Relaxed surfaces of Si (P-31m)

Miller indices refer to the conventional cell with roughly a = 6.7 Å, c = 27.7 Å. A slab's termination, or an adsorbate's site, needn't be the most stable one. Unless it was free, the lattice is the bulk crystal's, which may come from another functional.

A (2-1-13) slab (Si200), relaxed in r2SCAN:
200
Lattice="11.4424 0 0 5.7212 29.8588 0 0 0 25.4017" pbc="T T F"
Si 5.719 6.286 6.885
Si 11.445 9.27 7.001
Si 11.442 14.533 6.971
Si 11.442 3.388 7.065
Si 11.442 29.841 7.066
Si 5.721 26.504 7.162
Si 9.539 19.798 7.271
Si 13.347 19.799 7.272
Si 11.442 16.728 7.828
Si 5.721 8.366 7.88
Si 9.5 26.543 7.914
Si 13.384 26.543 7.916
Si 1.897 0.003 8.036
Si 9.546 0.003 8.031
Si 3.781 3.326 8.016
Si 7.661 3.325 8.016
Si 4.042 9.938 8.031
Si 7.402 9.937 8.029
Si 5.722 19.714 8.113
Si 11.443 23.102 8.085
Si 7.659 23.209 8.082
Si 15.227 23.208 8.082
Si 5.721 2.07 8.185
Si 3.909 5.632 8.245
Si 7.528 5.63 8.246
Si 1.899 6.828 8.152
Si 9.539 6.824 8.158
Si 3.73 16.356 8.238
Si 7.712 16.356 8.236
Si 1.74 2.301 8.256
Si 9.701 2.301 8.256
Si 11.441 5.464 8.283
Si 5.721 28.575 8.322
Si 9.672 28.829 8.274
Si 13.213 28.83 8.275
Si 3.675 18.697 8.398
Si 7.768 18.697 8.398
Si 11.443 18.96 8.384
Si 9.511 21.885 8.37
Si 13.375 21.885 8.371
Si 5.722 22.018 8.428
Si 11.442 25.399 8.413
Si 7.49 25.501 8.364
Si 15.395 25.501 8.363
Si 9.729 15.284 8.533
Si 13.156 15.284 8.533
Si 1.827 9.15 8.573
Si 9.617 9.148 8.571
Si 5.722 15.269 8.843
Si 5.723 11.077 9.311
Si 5.722 13.266 10.217
Si 5.721 8.966 10.277
Si 5.721 2.308 10.569
Si 11.441 5.245 10.609
Si 1.948 2.258 10.658
Si 9.494 2.258 10.659
Si 3.778 5.781 10.665
Si 7.662 5.782 10.665
Si 11.443 18.674 10.744
Si 7.617 25.448 10.744
Si 15.266 25.447 10.743
Si 5.722 28.805 10.71
Si 9.546 28.784 10.674
Si 13.34 28.784 10.674
Si 3.741 18.777 10.812
Si 7.703 18.777 10.813
Si 5.722 22.061 10.831
Si 9.571 22.106 10.771
Si 13.314 22.106 10.772
Si 11.441 25.448 10.796
Si 9.766 8.942 10.903
Si 13.118 8.942 10.904
Si 9.502 15.202 10.851
Si 13.384 15.203 10.851
Si 5.722 15.837 11.147
Si 5.72 4.553 11.314
Si 11.442 7.382 11.336
Si 3.839 1.155 11.439
Si 7.603 1.155 11.44
Si 11.442 1.187 11.462
Si 1.994 4.46 11.479
Si 9.446 4.459 11.479
Si 3.818 8.055 11.461
Si 7.624 8.055 11.461
Si 9.523 24.329 11.533
Si 13.36 24.329 11.534
Si 7.637 27.693 11.505
Si 11.443 27.681 11.494
Si 15.248 27.693 11.504
Si 4.024 14.32 11.597
Si 7.419 14.319 11.597
Si 9.547 17.513 11.571
Si 13.338 17.514 11.571
Si 11.442 20.906 11.583
Si 7.683 20.999 11.595
Si 15.202 21 11.594
Si 5.721 24.316 11.552
Si 11.443 14.219 11.81
Si 5.722 17.998 11.758
Si 11.442 9.986 12.312
Si 11.443 12.2 13.09
Si 5.721 4.188 13.644
Si 11.442 7.966 13.592
Si 3.759 1.186 13.807
Si 7.683 1.186 13.808
Si 11.442 1.279 13.819
Si 1.895 4.672 13.83
Si 9.546 4.672 13.831
Si 4.023 7.866 13.805
Si 7.418 7.866 13.805
Si 3.819 14.13 13.941
Si 7.624 14.131 13.941
Si 9.449 17.725 13.923
Si 13.439 17.726 13.922
Si 11.443 20.998 13.94
Si 5.721 24.363 13.908
Si 9.527 24.351 13.897
Si 13.358 24.351 13.897
Si 7.641 27.715 13.869
Si 11.443 27.728 13.85
Si 15.246 27.715 13.868
Si 7.603 21.03 13.963
Si 15.282 21.03 13.961
Si 11.443 14.804 14.066
Si 5.723 17.632 14.088
Si 5.721 6.349 14.255
Si 9.766 13.243 14.498
Si 13.119 13.243 14.499
Si 1.871 0.079 14.63
Si 5.721 0.124 14.57
Si 9.571 0.079 14.629
Si 3.74 3.408 14.589
Si 7.701 3.408 14.59
Si 1.94 6.983 14.551
Si 9.501 6.982 14.551
Si 5.722 26.597 14.606
Si 11.442 3.511 14.658
Si 3.78 16.404 14.736
Si 7.664 16.404 14.737
Si 9.495 19.927 14.744
Si 13.391 19.928 14.743
Si 11.442 23.239 14.692
Si 7.618 23.26 14.728
Si 15.266 23.26 14.728
Si 9.546 26.596 14.658
Si 13.34 26.597 14.658
Si 11.444 16.941 14.793
Si 5.721 19.877 14.832
Si 5.722 13.219 15.125
Si 5.72 8.919 15.185
Si 5.72 11.108 16.091
Si 5.721 6.916 16.559
Si 9.615 13.035 16.829
Si 13.268 13.037 16.831
Si 1.714 6.901 16.869
Si 9.729 6.902 16.869
Si 5.72 0.167 16.974
Si 1.931 0.301 17.031
Si 9.51 0.3 17.031
Si 11.442 3.226 17.018
Si 3.674 3.488 17.003
Si 7.767 3.488 17.004
Si 9.674 26.543 17.038
Si 13.211 26.543 17.039
Si 5.722 26.645 16.988
Si 11.444 16.722 17.119
Si 9.702 19.884 17.146
Si 13.184 19.885 17.146
Si 7.491 23.215 17.128
Si 15.393 23.215 17.127
Si 11.443 23.47 17.08
Si 3.73 5.829 17.166
Si 7.712 5.83 17.164
Si 9.544 15.357 17.25
Si 13.346 15.361 17.244
Si 3.914 16.555 17.155
Si 7.533 16.554 17.156
Si 5.722 20.115 17.216
Si 5.721 2.471 17.288
Si 9.505 28.836 17.32
Si 13.379 28.836 17.32
Si 5.721 28.942 17.317
Si 4.04 12.248 17.373
Si 7.401 12.248 17.371
Si 3.782 18.86 17.386
Si 7.661 18.86 17.386
Si 9.546 22.182 17.366
Si 13.339 22.182 17.371
Si 5.721 13.82 17.522
Si 7.664 25.501 17.488
Si 15.221 25.501 17.485
Si 11.442 5.457 17.574
Si 1.903 2.387 18.131
Si 9.538 2.386 18.129
Si 11.443 25.54 18.24
Si 11.443 18.797 18.337
Si 5.721 22.203 18.336
Si 11.443 7.653 18.431
Si 11.44 12.915 18.401
Si 5.723 15.899 18.517
